Relaxed structures: F-43m AlSb(110) on P42/mnm SnO2(101)

4 cells of AlSb(110) on 4 of SnO2(101), with [1-1-2] along [1-1-1]; the film is strained by +3.0% and −1.6% in the plane and +0.0% along its normal. The learned potential PET-MAD placed the film on the substrate, for up to three pairs of terminations. DFT then relaxed up to 6 Å on each side of the interface, with the rest of the substrate held and the rest of the film rigid, and the same atoms of each slab alone.

The interface (44 Al, 112 O, 44 Sb and 56 Sn atoms), relaxed in r2SCAN+rVV10:
256
Lattice="4.7519 5.7317 0 -9.5039 11.4633 0 0 0 56" pbc="T T F"
O 1.494 3.852 7.374
O -3.876 6.72 7.375
O 0.876 6.72 7.375
O -3.257 9.583 7.374
O 1.494 9.583 7.374
O -8.627 12.452 7.375
O -3.876 12.452 7.375
O -3.258 15.315 7.374
Sn 0.182 5.092 8.248
Sn -2.557 7.959 8.248
Sn 2.195 7.959 8.248
Sn -4.57 10.824 8.248
Sn 0.182 10.824 8.248
Sn -7.309 13.69 8.248
Sn -2.557 13.69 8.248
Sn -4.57 16.555 8.248
O -0.911 3.379 8.948
O -1.466 6.245 8.946
O 3.286 6.245 8.946
O -5.663 9.11 8.948
O -0.911 9.11 8.948
O -6.218 11.977 8.946
O -1.466 11.977 8.946
O -5.663 14.842 8.948
O 1.455 2.027 10.129
O -3.832 4.892 10.13
O 0.92 4.892 10.13
O -3.297 7.759 10.129
O 1.455 7.759 10.129
O -8.584 10.623 10.13
O -3.832 10.623 10.13
O -3.297 13.49 10.129
Sn -0.032 3.222 10.855
Sn -2.345 6.088 10.855
Sn 2.407 6.088 10.855
Sn -4.784 8.953 10.855
Sn -0.032 8.953 10.855
Sn -7.097 11.82 10.855
Sn -2.345 11.82 10.855
Sn -4.784 14.685 10.855
O -0.927 1.568 11.676
O -1.452 4.433 11.674
O 3.3 4.433 11.674
O -5.679 7.3 11.676
O -0.927 7.299 11.676
O -6.204 10.165 11.674
O -1.452 10.165 11.674
O -5.679 13.031 11.676
O 0.924 3.098 12.703
O -3.3 5.964 12.703
O 1.452 5.964 12.703
O -3.828 8.829 12.703
O 0.923 8.829 12.703
O -8.052 11.695 12.703
O -3.3 11.695 12.703
O -3.828 14.561 12.703
Sn 0 1.436 13.515
Sn -2.376 4.302 13.515
Sn 2.376 4.302 13.515
Sn -4.752 7.168 13.515
Sn 0 7.168 13.515
Sn -7.128 10.034 13.515
Sn -2.376 10.034 13.515
Sn -4.752 12.899 13.515
O -1.452 2.64 14.327
O -0.923 5.506 14.327
O 3.828 5.506 14.327
O -6.204 8.372 14.327
O -1.452 8.372 14.327
O -5.676 11.238 14.327
O -0.923 11.238 14.327
O -6.204 14.104 14.327
O 0.924 1.306 15.36
O -3.3 4.172 15.36
O 1.452 4.172 15.36
O -3.828 7.037 15.36
O 0.923 7.037 15.36
O -8.052 9.903 15.36
O -3.3 9.903 15.36
O -3.828 12.769 15.36
Sn 0 5.376 16.172
Sn -2.376 8.242 16.172
Sn 2.376 8.242 16.172
Sn -4.752 11.107 16.172
Sn 0 11.107 16.172
Sn -7.128 13.973 16.172
Sn -2.376 13.973 16.172
Sn -4.752 16.839 16.172
O -0.924 3.714 16.984
O -1.452 6.58 16.984
O 3.3 6.58 16.984
O -5.675 9.446 16.984
O -0.923 9.446 16.984
O -6.204 12.312 16.984
O -1.452 12.312 16.984
O -5.676 15.178 16.984
O 1.452 2.38 18.017
O -3.828 5.246 18.017
O 0.923 5.246 18.017
O -3.3 8.111 18.017
O 1.452 8.111 18.017
O -8.58 10.977 18.017
O -3.828 10.977 18.017
O -3.299 13.843 18.017
Sn 0 3.584 18.829
Sn -2.376 6.45 18.829
Sn 2.376 6.45 18.829
Sn -4.752 9.316 18.829
Sn 0 9.316 18.829
Sn -7.128 12.181 18.829
Sn -2.376 12.181 18.829
Sn -4.752 15.047 18.829
O -0.923 1.922 19.641
O -1.452 4.788 19.641
O 3.299 4.788 19.641
O -5.676 7.654 19.641
O -0.924 7.654 19.641
O -6.204 10.52 19.641
O -1.452 10.52 19.641
O -5.675 13.386 19.641
O -3.808 9.107 20.635
O 0.912 3.486 20.678
O -3.339 6.295 20.673
O 1.483 6.338 20.696
O 0.922 9.152 20.668
O -3.31 12.03 20.658
O -8.067 12.059 20.665
O -3.805 14.923 20.671
Sn -2.407 10.356 21.447
Sn -0.001 1.837 21.489
Sn -2.383 4.65 21.466
Sn 2.397 4.686 21.48
Sn -4.784 7.467 21.487
Sn 0.006 7.496 21.517
Sn -7.124 10.417 21.483
Sn -4.728 13.243 21.461
O -6.139 14.493 22.204
O -0.978 5.892 22.279
O 3.862 5.909 22.337
O -6.199 8.724 22.259
O -1.416 8.747 22.332
O -5.719 11.647 22.342
O -1.47 3.022 22.354
O -1.06 11.608 22.393
O -3.522 10.098 23.127
O -3.446 4.519 23.22
O 1.083 1.668 23.258
O 1.538 4.5 23.326
O -3.893 13.194 23.336
O 0.85 7.318 23.447
O -4.021 7.354 23.442
O -7.903 10.294 23.415
Sn -2.505 8.569 24.021
Sn -6.96 14.349 24.033
Sn -9.372 11.534 24.108
Sn -2.33 14.199 24.055
Sn -0.157 5.506 24.245
Sn 2.213 8.636 24.154
Sn -4.837 11.391 24.209
Sn -0.164 11.335 24.265
O -5.46 15.507 24.811
O -1.049 1.773 24.906
O -1.658 7.16 25.128
O -1.685 10.044 25.136
O -1.78 12.559 25.139
O -6.38 12.753 25.102
O -5.8 9.543 25.166
Al -2.746 11.254 26.015
O -9.116 11.585 26.156
Sb -3.469 4.393 26.504
Al -0.874 1.349 26.623
Al -2.555 6.896 26.611
Al -5.253 15.721 26.628
Sb 1.809 5.476 26.717
Sb -4.506 9.015 26.756
Sb -5.444 13.056 26.995
Sb -2.154 11.496 28.652
Sb -0.041 2.688 28.79
Al -6.172 8.332 28.792
Al -0.19 9.675 28.782
Sb -8.249 10.028 28.798
Al -7.352 12.541 28.813
Sb -1.204 7.211 28.873
Al 0.68 5.263 28.981
Al -3.74 11.123 30.867
Al -1.484 2.376 30.986
Sb -3.45 4.244 30.964
Sb 2.399 5.593 30.982
Al -2.697 6.818 31.016
Sb -4.68 8.616 30.973
Sb -5.825 12.844 30.976
Al -4.974 15.365 30.961
Sb 0.065 2.818 33.136
Al 0.93 5.347 33.136
Sb -1.123 7.117 33.136
Al -6.197 8.213 33.136
Al -0.258 9.646 33.136
Sb -8.251 9.983 33.136
Sb -2.311 11.416 33.136
Al -7.385 12.511 33.136
Al -1.446 2.481 35.315
Sb -3.499 4.251 35.316
Sb 2.441 5.684 35.316
Al -2.634 6.78 35.315
Sb -4.687 8.55 35.316
Al -3.821 11.079 35.315
Sb -5.875 12.849 35.316
Al -5.01 15.377 35.315
Sb 0.065 2.818 37.495
Al 0.93 5.347 37.495
Sb -1.123 7.117 37.495
Al -6.197 8.213 37.495
Al -0.258 9.646 37.495
Sb -8.251 9.983 37.495
Sb -2.311 11.416 37.495
Al -7.385 12.511 37.495
Al -1.446 2.481 39.675
Sb -3.499 4.251 39.675
Sb 2.441 5.684 39.675
Al -2.634 6.78 39.675
Sb -4.687 8.55 39.675
Al -3.821 11.079 39.675
Sb -5.875 12.849 39.675
Al -5.01 15.377 39.675
Sb 0.065 2.818 41.855
Al 0.93 5.347 41.854
Sb -1.123 7.117 41.855
Al -6.197 8.213 41.854
Al -0.258 9.646 41.854
Sb -8.251 9.983 41.855
Sb -2.311 11.416 41.855
Al -7.385 12.511 41.854
Al -1.463 2.482 44.013
Al -2.651 6.781 44.013
Al -3.839 11.08 44.013
Al -5.027 15.378 44.013
Sb 2.416 5.681 44.052
Sb -4.712 8.546 44.052
Sb 1.228 9.979 44.052
Sb -5.9 12.845 44.052
Sb 0.086 2.824 46.175
Sb -1.102 7.123 46.175
Sb -8.23 9.988 46.175
Sb -2.29 11.421 46.175
Al 0.953 5.356 46.299
Al -6.175 8.222 46.299
Al -0.235 9.655 46.299
Al -7.362 12.521 46.299
Al -1.9 2.347 47.843
Al -3.088 6.646 47.843
Al -4.276 10.944 47.843
Al -5.464 15.243 47.843
Sb 2.259 5.613 48.62
Sb -4.869 8.479 48.62
Sb 1.071 9.912 48.62
Sb -6.057 12.778 48.62

The strained slab of F-43m AlSb(110) alone (44 Al and 44 Sb atoms), relaxed in r2SCAN+rVV10:
88
Lattice="4.7519 5.7317 0 -9.5039 11.4633 0 0 0 35.84" pbc="T T F"
Sb 2.262 5.59 6.787
Sb -4.866 8.456 6.787
Sb 1.074 9.889 6.787
Sb -6.055 12.755 6.787
Al -1.885 2.327 7.558
Al -3.073 6.626 7.559
Al -4.261 10.925 7.559
Al -5.449 15.223 7.558
Al 0.97 5.331 9.122
Al -6.158 8.197 9.122
Al -0.218 9.63 9.122
Al -7.346 12.495 9.122
Sb 0.098 2.798 9.234
Sb -1.09 7.096 9.234
Sb -8.218 9.962 9.235
Sb -2.278 11.395 9.234
Al -1.45 2.459 11.401
Sb 2.426 5.656 11.361
Al -2.638 6.758 11.401
Sb -4.702 8.522 11.361
Sb 1.238 9.955 11.361
Al -3.826 11.057 11.401
Sb -5.89 12.82 11.361
Al -5.014 15.355 11.401
Sb 0.07 2.795 13.559
Al 0.936 5.323 13.559
Sb -1.118 7.093 13.559
Al -6.192 8.189 13.559
Al -0.252 9.622 13.559
Sb -8.246 9.959 13.559
Sb -2.306 11.392 13.559
Al -7.38 12.488 13.559
Al -1.44 2.457 15.738
Sb -3.494 4.228 15.739
Sb 2.446 5.661 15.739
Al -2.628 6.756 15.738
Sb -4.682 8.526 15.739
Al -3.816 11.055 15.738
Sb -5.87 12.825 15.739
Al -5.004 15.354 15.738
Sb 0.07 2.795 17.918
Al 0.936 5.323 17.918
Sb -1.118 7.093 17.918
Al -6.192 8.189 17.918
Al -0.252 9.622 17.918
Sb -8.246 9.959 17.918
Sb -2.306 11.392 17.918
Al -7.38 12.488 17.918
Al -1.44 2.457 20.098
Sb -3.494 4.228 20.098
Sb 2.446 5.661 20.098
Al -2.628 6.756 20.098
Sb -4.682 8.526 20.098
Al -3.816 11.055 20.098
Sb -5.87 12.825 20.098
Al -5.004 15.354 20.098
Sb 0.07 2.795 22.278
Al 0.936 5.323 22.277
Sb -1.118 7.093 22.278
Al -6.192 8.189 22.277
Al -0.252 9.622 22.277
Sb -8.246 9.959 22.278
Sb -2.306 11.392 22.278
Al -7.38 12.488 22.277
Al -1.458 2.459 24.436
Al -2.646 6.757 24.436
Al -3.834 11.056 24.436
Al -5.022 15.355 24.436
Sb 2.421 5.657 24.475
Sb -4.707 8.523 24.475
Sb 1.233 9.956 24.475
Sb -5.894 12.822 24.475
Sb 0.091 2.8 26.598
Sb -1.097 7.099 26.598
Sb -8.225 9.965 26.598
Sb -2.285 11.398 26.598
Al 0.959 5.332 26.722
Al -6.169 8.198 26.722
Al -0.229 9.631 26.722
Al -7.357 12.497 26.722
Al -1.895 2.323 28.266
Al -3.083 6.622 28.266
Al -4.271 10.921 28.266
Al -5.459 15.22 28.266
Sb 2.265 5.59 29.043
Sb -4.863 8.455 29.043
Sb 1.077 9.888 29.043
Sb -6.051 12.754 29.043
